Relaxed surfaces of HfTa2Co9 (P-3m1)

Miller indices refer to the conventional cell with roughly a = 5.2 Å, c = 6.3 Å. A slab's termination, or an adsorbate's site, needn't be the most stable one. Unless it was free, the lattice is the bulk crystal's, which may come from another functional.

A (0001) slab (18 Co, 2 Hf and 4 Ta atoms, net moment 14.5 μB), relaxed in r2SCAN with the first 8 atoms held:
24
Lattice="5.1554 0 0 -2.5777 4.4647 0 0 0 25.5384" pbc="T T F"
Hf 0 0 11.726
Co 2.578 0 11.726
Co -1.289 2.232 11.726
Co 1.289 2.232 11.726
Ta 0 2.976 13.813
Co 1.303 0.753 13.859
Co 3.852 0.753 13.859
Co 2.578 2.96 13.859
Co 1.266 0.731 7.558
Co 3.89 0.731 7.558
Ta 0 2.976 7.589
Co 2.578 3.003 7.558
Co 0 1.504 9.568
Ta 2.578 1.488 9.645
Co -1.275 3.713 9.568
Co 1.275 3.713 9.568
Co 0 1.483 15.942
Ta 2.578 1.488 15.903
Co -1.293 3.723 15.942
Co 1.293 3.723 15.942
Co -1.254 2.252 17.958
Co 1.254 2.252 17.958
Co 0 4.425 17.958
Hf 0 0 18.152

A (10-10) slab (54 Co, 6 Hf and 12 Ta atoms, net moment 47 μB), relaxed in r2SCAN:
72
Lattice="5.1554 0 0 0 12.6255 0 0 0 28.3942" pbc="T T F"
Hf 0 0.238 7.533
Co 2.578 12.186 7.763
Co 1.188 10.479 8.294
Co 3.967 10.479 8.294
Co 1.266 4.289 8.374
Co 3.889 4.289 8.374
Ta 2.578 2.055 9.011
Co 0 2.17 9.049
Ta 2.578 8.429 9.037
Co 0 8.35 9.063
Co 1.243 6.317 9.6
Co 3.913 6.317 9.6
Co 1.245 0.019 9.697
Co 3.91 0.019 9.697
Co 2.578 10.489 10.426
Co 2.578 4.151 10.452
Ta 0 4.19 10.578
Ta 0 10.521 10.56
Co 1.292 2.116 11.202
Co 3.864 2.116 11.202
Co 1.291 8.428 11.18
Co 3.865 8.428 11.18
Co 0 6.326 11.938
Hf 2.578 6.292 11.946
Co 0 12.617 11.983
Hf 2.578 12.616 11.972
Co 1.279 4.183 12.737
Co 3.876 4.183 12.737
Co 1.282 10.487 12.731
Co 3.873 10.487 12.731
Ta 0 2.094 13.442
Co 2.578 2.129 13.463
Ta 0 8.416 13.455
Co 2.578 8.427 13.467
Co 1.291 6.315 14.186
Co 3.865 6.315 14.186
Co 1.287 12.623 14.208
Co 3.869 12.623 14.208
Co 0 4.184 14.931
Co 0 10.512 14.928
Ta 2.578 10.522 14.939
Ta 2.578 4.219 14.953
Co 1.298 2.13 15.657
Co 3.857 2.13 15.657
Co 1.295 8.451 15.663
Co 3.86 8.451 15.663
Hf 0 0.02 16.448
Hf 0 6.323 16.422
Co 2.578 6.321 16.412
Co 2.578 12.612 16.456
Co 1.286 4.196 17.192
Co 3.869 4.196 17.192
Co 1.287 10.51 17.214
Co 3.869 10.51 17.214
Ta 2.578 2.122 17.816
Ta 2.578 8.417 17.834
Co 0 2.162 17.942
Co 0 8.449 17.968
Co 1.333 6.294 18.697
Co 3.823 6.294 18.697
Co 1.335 12.622 18.795
Co 3.82 12.622 18.795
Co 2.578 4.143 19.346
Co 2.578 10.588 19.332
Ta 0 4.258 19.383
Ta 0 10.51 19.357
Co 1.312 2.024 20.02
Co 3.844 2.024 20.02
Co 1.389 8.459 20.1
Co 3.766 8.459 20.1
Co 0 6.752 20.631
Hf 2.578 6.075 20.861

A (10-11) slab (54 Co, 6 Hf and 12 Ta atoms, net moment 45.5 μB), relaxed in r2SCAN:
72
Lattice="5.1554 0 0 0 15.4641 0 0 0 25.9356" pbc="T T F"
Hf 0 15.39 7.471
Co 2.578 0.283 7.689
Co 1.218 2.179 8.167
Co 3.937 2.179 8.167
Co 1.393 9.99 8.346
Co 3.763 9.99 8.346
Co 2.578 12.169 8.551
Co 0 4.239 8.77
Ta 2.578 4.234 8.802
Ta 0 12.183 8.798
Co 1.289 14.235 9.244
Co 3.866 14.235 9.244
Co 1.34 6.411 9.274
Co 3.816 6.411 9.274
Co 0 0.883 9.9
Co 2.578 8.439 9.867
Ta 2.578 0.884 10.045
Ta 0 8.483 9.984
Co 1.26 10.706 10.492
Co 3.895 10.706 10.492
Co 1.304 3.004 10.562
Co 3.851 3.004 10.562
Co 2.578 5.163 11.125
Co 0 12.914 11.088
Hf 2.578 12.919 11.088
Hf 0 5.169 11.202
Co 1.314 7.327 11.761
Co 3.842 7.327 11.761
Co 1.272 15.067 11.767
Co 3.883 15.067 11.767
Co 0 9.418 12.298
Ta 0 1.719 12.383
Co 2.578 1.714 12.388
Ta 2.578 9.454 12.362
Co 1.286 11.594 12.913
Co 3.869 11.594 12.913
Co 1.286 3.868 13.022
Co 3.869 3.868 13.022
Co 2.578 13.748 13.547
Co 0 6.044 13.638
Ta 2.578 6.008 13.573
Ta 0 13.743 13.552
Co 1.272 0.395 14.169
Co 3.883 0.395 14.169
Co 1.314 8.135 14.175
Co 3.842 8.135 14.175
Hf 0 10.293 14.734
Co 0 2.548 14.847
Hf 2.578 2.543 14.848
Co 2.578 10.299 14.811
Co 1.26 4.756 15.443
Co 3.895 4.756 15.443
Co 1.304 12.458 15.374
Co 3.851 12.458 15.374
Ta 2.578 14.578 15.891
Ta 0 6.979 15.952
Co 0 14.579 16.035
Co 2.578 7.023 16.068
Co 1.289 1.227 16.692
Co 3.866 1.227 16.692
Co 1.34 9.051 16.661
Co 3.816 9.051 16.661
Ta 0 3.279 17.138
Ta 2.578 11.228 17.133
Co 0 11.223 17.166
Co 2.578 3.293 17.384
Co 1.393 5.472 17.59
Co 3.763 5.472 17.59
Co 1.218 13.283 17.769
Co 3.937 13.283 17.769
Co 2.578 15.179 18.247
Hf 0 0.072 18.465
